Relaxed crystal structures

KNiAl2(PO4)3·2H2O (C2/c), relaxed in r2SCAN+U:
{"group": "C2/c", "cell": {"a": 13.068, "b": 10.074, "c": 8.709, "beta": 107.88}, "sites": [["K", "4e", 0, 0.1361, 0.25], ["Ni", "4e", 0, 0.7777, 0.25], ["Al", "8f", 0.1712, 0.4234, 0.5724], ["H", "8f", 0.146, 0.2773, 0.0471], ["H", "8f", 0.1499, 0.127, 0.9984], ["P", "4e", 0, 0.5027, 0.25], ["P", "8f", 0.2086, 0.1247, 0.6751], ["O", "8f", 0.0621, 0.4121, 0.3876], ["O", "8f", 0.0727, 0.3996, 0.6945], ["O", "8f", 0.0963, 0.0957, 0.6822], ["O", "8f", 0.1025, 0.2037, 0.9879], ["O", "8f", 0.2052, 0.417, 0.1655], ["O", "8f", 0.2256, 0.0462, 0.5332], ["O", "8f", 0.2323, 0.2724, 0.6574]]}

KNiO2 (C2/m), relaxed in r2SCAN+U:
{"group": "C2/m", "cell": {"a": 5.577, "b": 2.898, "c": 6.205, "beta": 109.79}, "sites": [["Ni", "2a", 0, 0, 0], ["K", "2d", 0, 0.5, 0.5], ["O", "4i", 0.2987, 0, 0.8295]]}

KNi2O4 (P21/m), relaxed in r2SCAN+U:
{"group": "P2_1/m", "cell": {"a": 5.016, "b": 5.565, "c": 6.429, "beta": 103.45}, "sites": [["K", "2e", 0.2003, 0.25, 0.4987], ["Ni", "2e", -0.0013, 0.25, -0.0022], ["Ni", "2b", 0.5, 0, 0], ["O", "2e", 0.4115, 0.25, 0.1644], ["O", "2e", 0.5937, 0.25, 0.8364], ["O", "4f", 0.8699, 0.0002, 0.149]]}

KNiO2 (C2/m), relaxed in r2SCAN+U:
{"group": "C2/m", "cell": {"a": 11.679, "b": 4.366, "c": 5.393, "beta": 91.31}, "sites": [["K", "4i", 0.1997, 0, 0.2461], ["Ni", "4i", 0.498, 0, 0.2499], ["O", "4i", 0.3955, 0, 0], ["O", "4i", 0.3959, 0, 0.5079]]}

NiAlO2(OH)2 (Pmc21), relaxed in r2SCAN+U:
{"group": "Pmc2_1", "cell": {"a": 2.809, "b": 4.385, "c": 9.824}, "sites": [["Ni", "2a", 0, 0.7982, 0.86], ["Al", "2b", 0.5, 0.7159, 0.1394], ["O", "2a", 0, 0.4707, 0.1888], ["O", "2b", 0.5, 0.0552, 0.8049], ["O", "2a", 0, 0.9617, 0.064], ["O", "2b", 0.5, 0.5613, 0.942], ["H", "2a", 0, 0.1779, 0.0999], ["H", "2b", 0.5, 0.3479, 0.9028]]}

K2NiAlO4 (I-4), relaxed in r2SCAN+U:
{"group": "I-4", "cell": {"a": 5.575, "c": 7.525}, "sites": [["Ni", "2a", 0, 0, 0], ["Al", "2c", 0, 0.5, 0.25], ["K", "2b", 0, 0, 0.5], ["K", "2d", 0, 0.5, 0.75], ["O", "8g", 0.1185, 0.2582, 0.1267]]}

NiAl5O6(OH)6 (Pmc21), relaxed in r2SCAN+U:
{"group": "Pmc2_1", "cell": {"a": 8.478, "b": 4.395, "c": 9.561}, "sites": [["Ni", "2a", 0, 0.7983, 0.8623], ["Al", "4c", 0.3333, 0.7922, 0.8544], ["Al", "2b", 0.5, 0.7068, 0.1441], ["Al", "4c", 0.164, 0.7091, 0.1422], ["O", "2a", 0, 0.4629, 0.189], ["O", "4c", 0.3323, 0.4637, 0.198], ["O", "4c", 0.1694, 0.0483, 0.8042], ["O", "2b", 0.5, 0.0366, 0.8002], ["O", "2a", 0, 0.959, 0.0651], ["O", "4c", 0.3339, 0.9466, 0.0538], ["O", "4c", 0.168, 0.5579, 0.9434], ["O", "2b", 0.5, 0.5517, 0.945], ["H", "2a", 0, 0.1763, 0.1025], ["H", "4c", 0.3329, 0.1603, 0.0871], ["H", "4c", 0.1611, 0.344, 0.9066], ["H", "2b", 0.5, 0.3382, 0.9109]]}

KNiO2 (P21/c), relaxed in r2SCAN+U:
{"group": "P2_1/c", "cell": {"a": 6.06, "b": 3.107, "c": 5.137, "beta": 104.9}, "sites": [["Ni", "2a", 0, 0, 0], ["K", "2d", 0.5, 0, 0.5], ["O", "4e", 0.8322, 0.0472, 0.2694]]}

KNiO2 (C2/c), relaxed in r2SCAN+U:
{"group": "C2/c", "cell": {"a": 6.552, "b": 8.585, "c": 5.311, "beta": 107.59}, "sites": [["K", "4e", 0, 0.3519, 0.25], ["Ni", "4a", 0, 0, 0], ["O", "8f", 0.1932, 0.0327, 0.3319]]}

KNi2O4 (P21/m), relaxed in r2SCANh:
{"group": "P2_1/m", "cell": {"a": 4.995, "b": 5.526, "c": 6.417, "beta": 103.38}, "sites": [["K", "2e", 0.2001, 0.25, 0.4984], ["Ni", "2e", -0.0013, 0.25, -0.0021], ["Ni", "2b", 0.5, 0, 0], ["O", "2e", 0.4114, 0.25, 0.1636], ["O", "2e", 0.5935, 0.25, 0.8372], ["O", "4f", 0.8697, 0.0001, 0.1473]]}

KNiP2O7 (P21/c), relaxed in r2SCAN:
{"group": "P2_1/c", "cell": {"a": 7.224, "b": 9.482, "c": 8.427, "beta": 106.73}, "sites": [["K", "4e", 0.1734, 0.3196, 0.0469], ["Ni", "4e", 0.2349, 0.5993, 0.7604], ["P", "4e", 0.4392, 0.6343, 0.1938], ["P", "4e", 0.1335, 0.5961, 0.3352], ["O", "4e", 0.0838, 0.7398, 0.2474], ["O", "4e", 0.319, 0.6015, 0.0214], ["O", "4e", 0.6486, 0.5832, 0.2411], ["O", "4e", 0.1377, 0.5964, 0.5112], ["O", "4e", 0.9906, 0.4948, 0.2201], ["O", "4e", 0.341, 0.5514, 0.318], ["O", "4e", 0.4514, 0.7904, 0.2498]]}

NiAl3O4(OH)4 (Pmn21), relaxed in r2SCAN+U:
{"group": "Pmn2_1", "cell": {"a": 5.644, "b": 4.386, "c": 9.622}, "sites": [["Ni", "2a", 0, 0.7955, 0.861], ["Al", "2a", 0, 0.2042, 0.3577], ["Al", "4b", 0.2508, 0.708, 0.1428], ["O", "2a", 0, 0.5387, 0.6859], ["O", "2a", 0, 0.4625, 0.2017], ["O", "2a", 0, 0.9518, 0.0661], ["O", "2a", 0, 0.048, 0.554], ["O", "4b", 0.2514, 0.0487, 0.8042], ["O", "4b", 0.2492, 0.5569, 0.944], ["H", "2a", 0, 0.1664, 0.1001], ["H", "2a", 0, 0.8319, 0.5912], ["H", "4b", 0.2424, 0.3428, 0.9066]]}

NiAl5O6(OH)6 (Pmn21), relaxed in r2SCAN+U:
{"group": "Pmn2_1", "cell": {"a": 8.479, "b": 9.568, "c": 4.39}, "sites": [["Ni", "2a", 0, 0.6109, 0.0479], ["Al", "4b", 0.3344, 0.6097, 0.0472], ["Al", "4b", 0.1653, 0.8975, 0.9617], ["Al", "2a", 0, 0.108, 0.4541], ["O", "2a", 0, 0.9519, 0.7128], ["O", "4b", 0.3317, 0.9454, 0.7116], ["O", "2a", 0, 0.4368, 0.7908], ["O", "4b", 0.1688, 0.5515, 0.298], ["O", "2a", 0, 0.8165, 0.2037], ["O", "4b", 0.3316, 0.8053, 0.1966], ["O", "4b", 0.1662, 0.6946, 0.808], ["O", "2a", 0, 0.3038, 0.2987], ["H", "2a", 0, 0.8505, 0.4185], ["H", "4b", 0.3327, 0.8379, 0.4118], ["H", "4b", 0.161, 0.6564, 0.5957], ["H", "2a", 0, 0.3425, 0.0832]]}

NiAl3O4(OH)4 (P-1), relaxed in r2SCAN+U:
{"group": "P-1", "cell": {"a": 5.65, "b": 4.387, "c": 9.624, "alpha": 88.65, "beta": 89.74, "gamma": 90.17}, "sites": [["Ni", "2i", 0.1239, 0.041, 0.8581], ["Al", "2i", 0.6249, 0.0363, 0.8518], ["Al", "2i", 0.1243, 0.4505, 0.3622], ["Al", "2i", 0.6279, 0.4537, 0.3598], ["O", "2i", 0.1252, 0.2009, 0.0655], ["O", "2i", 0.6222, 0.1963, 0.0538], ["O", "2i", 0.1304, 0.7033, 0.2009], ["O", "2i", 0.6235, 0.7066, 0.1982], ["O", "2i", 0.1251, 0.7903, 0.6859], ["O", "2i", 0.6228, 0.7876, 0.6965], ["O", "2i", 0.1259, 0.3003, 0.5559], ["O", "2i", 0.6226, 0.3047, 0.5562], ["H", "2i", 0.1176, 0.413, 0.1034], ["H", "2i", 0.6321, 0.4079, 0.0886], ["H", "2i", 0.1243, 0.0819, 0.5948], ["H", "2i", 0.6238, 0.089, 0.5907]]}

NiAl3O4(OH)4 (P21), relaxed in r2SCAN+U:
{"group": "P2_1", "cell": {"a": 5.665, "b": 4.389, "c": 9.583, "beta": 90.34}, "sites": [["Ni", "2a", 0.124, 0.046, 0.6142], ["Al", "2a", 0.6241, 0.0466, 0.6086], ["Al", "2a", 0.1253, 0.4608, 0.105], ["Al", "2a", 0.6266, 0.4635, 0.1033], ["O", "2a", 0.1243, 0.2038, 0.8141], ["O", "2a", 0.6225, 0.2, 0.8052], ["O", "2a", 0.1257, 0.7147, 0.9485], ["O", "2a", 0.6232, 0.7157, 0.9468], ["O", "2a", 0.1238, 0.7959, 0.4401], ["O", "2a", 0.6179, 0.8028, 0.4484], ["O", "2a", 0.1326, 0.3038, 0.3028], ["O", "2a", 0.6252, 0.3067, 0.3052], ["H", "2a", 0.1245, 0.4202, 0.8462], ["H", "2a", 0.6232, 0.4151, 0.8377], ["H", "2a", 0.1212, 0.0913, 0.3425], ["H", "2a", 0.6309, 0.0938, 0.3444]]}

NiAl3O4(OH)4 (P-1), relaxed in r2SCAN:
{"group": "P-1", "cell": {"a": 4.782, "b": 5.686, "c": 5.768, "alpha": 119.53, "beta": 91.87, "gamma": 107.31}, "sites": [["Ni", "1a", 0, 0, 0], ["Al", "1b", 0, 0, 0.5], ["Al", "1c", 0, 0.5, 0], ["Al", "1g", 0, 0.5, 0.5], ["O", "2i", 0.2018, 0.9049, 0.2118], ["O", "2i", 0.2035, 0.4083, 0.2117], ["O", "2i", 0.2284, 0.4107, 0.706], ["O", "2i", 0.2302, 0.898, 0.6816], ["H", "2i", 0.4587, 0.4875, 0.7398], ["H", "2i", 0.4601, 0.9754, 0.7261]]}
